Relaxed structures from a DFT study of the aqueous cleavage of the Si-N bond of Si(NH2)3-NHSi(NH2)3 (a cluster model of silicon nitride) by OH⁻; 3 further explicit waters

They can include metastable forms and fragments. Learned potentials proposed many of the starting structures.

The reactants' complex (20 H, 7 N, 4 O and 2 Si atoms, charge -1, singlet), relaxed in B3LYP-D4 in a continuum of water:
33
pbc="F F F"
N 1.798 -1.4 -1.988
Si 0.904 -1.405 -0.522
N -0.53 -2.32 -0.849
N 1.529 -2.131 0.929
N 0.69 0.25 -0.116
Si 0.436 1.624 -1.13
N 1.953 2.336 -1.501
N -0.593 2.693 -0.219
N -0.296 1.272 -2.652
O -2.728 -0.55 -0.009
O -0.532 -2.043 2.979
O -1.993 0.103 2.452
O -0.255 2.078 2.591
H 1.944 -2.265 -2.505
H 2.589 -0.77 -2.104
H -0.77 -3.101 -0.241
H -0.766 -2.541 -1.814
H 1.715 -3.134 0.9
H 2.322 -1.666 1.369
H -1.988 -1.12 -0.318
H 2.004 3.135 -2.131
H 2.665 2.405 -0.777
H -0.567 3.675 -0.496
H -1.573 2.414 -0.135
H -1.299 1.088 -2.655
H 0.171 0.584 -3.242
H -2.47 -0.292 0.932
H 0.162 -2.05 2.279
H -1.095 -1.227 2.786
H 0.537 0.432 0.877
H -0.939 1.332 2.582
H -2.74 0.176 3.063
H -0.284 2.417 1.666

The products' complex (20 H, 7 N, 4 O and 2 Si atoms, charge -1, singlet), relaxed in B3LYP-D4 in a continuum of water:
33
pbc="F F F"
N -3.123 0.483 2.465
Si -1.501 0.293 1.915
N -0.537 1.458 2.766
N -0.63 -1.181 2.139
N -1.619 0.465 0.204
Si 1.773 -0.517 -1.302
N 0.87 -1.656 -2.302
N 3.388 -0.472 -1.953
N 1.999 -1.115 0.301
O 0.935 0.85 -1.27
O -0.738 1.439 -3.171
O -1.683 -2.059 -1.152
O 1.218 2.591 0.709
H -3.309 0.508 3.466
H -3.876 -0.002 1.98
H 0.203 1.119 3.38
H -1.004 2.253 3.2
H -0.349 -1.449 3.081
H -0.943 -2.004 1.626
H -2.309 1.134 -0.138
H 1.32 -2.561 -2.448
H 0.601 -1.298 -3.221
H 4.067 0.14 -1.5
H 3.487 -0.384 -2.963
H 1.197 -1.128 0.937
H 2.572 -1.945 0.438
H -0.737 0.598 -0.313
H -0.069 1.213 -2.442
H -0.383 2.233 -3.596
H -0.778 -1.961 -1.557
H -1.794 -1.213 -0.652
H 1.135 1.925 -0.039
H 0.618 2.246 1.41

An intermediate (20 H, 7 N, 4 O and 2 Si atoms, charge -1, singlet), relaxed in B3LYP-D4 in a continuum of water:
33
pbc="F F F"
N 0.364 -1.204 2.642
Si -0.886 -0.947 1.481
N -1.931 0.203 2.264
N -1.45 -2.555 1.148
N -0.551 -0.241 -0.045
Si 0.329 -0.842 -1.445
N -0.533 -1.42 -2.846
N 0.035 1.08 -2.245
N 2.05 -0.46 -1.568
O 0.663 -2.426 -0.802
O 2.616 1.456 0.458
O 0.513 2.956 -0.131
O -0.497 2.741 2.307
H 1.066 -1.915 2.446
H 0.814 -0.386 3.048
H -2.2 -0.004 3.225
H -2.76 0.497 1.748
H -1.559 -3.2 1.928
H -2.238 -2.657 0.509
H -0.729 0.761 -0.042
H -1.128 -0.835 -3.426
H -0.836 -2.39 -2.868
H 0.566 1.242 -3.104
H -0.947 1.236 -2.484
H 2.663 -1.27 -1.486
H 2.366 0.104 -2.355
H -0.031 -2.748 -0.192
H 1.848 2.078 0.26
H 2.472 0.726 -0.199
H 0.724 3.876 -0.342
H 0.291 1.828 -1.561
H -0.124 2.836 1.372
H -0.978 1.881 2.306

An intermediate (20 H, 7 N, 4 O and 2 Si atoms, charge -1, singlet), relaxed in B3LYP-D4 in a continuum of water:
33
pbc="F F F"
N 1.274 -1.147 2.266
Si -0.317 -0.657 1.767
N -1.158 -2.14 1.414
N -1.359 0.164 2.872
N -0.075 0.434 0.469
Si 0.737 0.269 -1.12
N 0.01 -0.673 -2.448
N -0.228 1.779 -1.713
N 2.31 1.11 -1.282
O 1.572 -1.237 -0.616
O 2.219 2.257 1.249
O -2.267 -1.708 -1.215
O -2.868 1.13 -1.505
H 1.94 -0.418 2.521
H 1.362 -1.931 2.912
H -1.973 -2.364 1.983
H -0.605 -2.985 1.272
H -1.667 -0.32 3.713
H -1.173 1.142 3.087
H -0.82 1.129 0.433
H 0.53 -1.493 -2.752
H -0.323 -0.162 -3.264
H 0.009 2.048 -2.671
H -0.037 2.611 -1.149
H 3.129 0.515 -1.393
H 2.36 1.88 -1.947
H 1.732 -1.296 0.344
H 1.358 1.818 1.391
H 2.416 1.915 0.327
H -1.933 -1.867 -0.297
H -1.453 -1.375 -1.699
H -2.812 0.166 -1.347
H -1.892 1.407 -1.603

An intermediate (20 H, 7 N, 4 O and 2 Si atoms, charge -1, singlet), relaxed in B3LYP-D4 in a continuum of water:
33
pbc="F F F"
N -1.482 1.43 -2.094
Si -0.862 -0.127 -1.755
N -2.235 -1.103 -1.432
N 0.202 -0.642 -2.993
N 0.144 -0.264 -0.285
Si -0.139 0.734 1.356
N -1.858 0.576 1.266
N -0.394 1.798 3.068
N 0.705 2.104 0.725
O 0.703 -0.374 2.282
O 2.62 -2.702 -0.802
O 2.728 -0.082 -1.274
O 0.705 -2.678 1.088
H -2.1 1.886 -1.427
H -0.875 2.113 -2.543
H -2.11 -2.074 -1.153
H -3.06 -1.007 -2.02
H -0.067 -0.585 -3.973
H 1.202 -0.486 -2.867
H 1.155 -0.116 -0.579
H -2.478 0.793 2.039
H -2.3 -0.045 0.59
H -0.91 2.674 2.941
H -0.901 1.252 3.769
H 1.216 2.068 -0.151
H 0.965 2.916 1.274
H 3.405 0.317 -0.709
H 2.691 -1.712 -0.979
H 1.9 -2.777 -0.115
H 0.157 -1.261 0.033
H 0.505 2.041 3.492
H 0.055 -3.351 1.334
H 0.713 -1.316 1.894
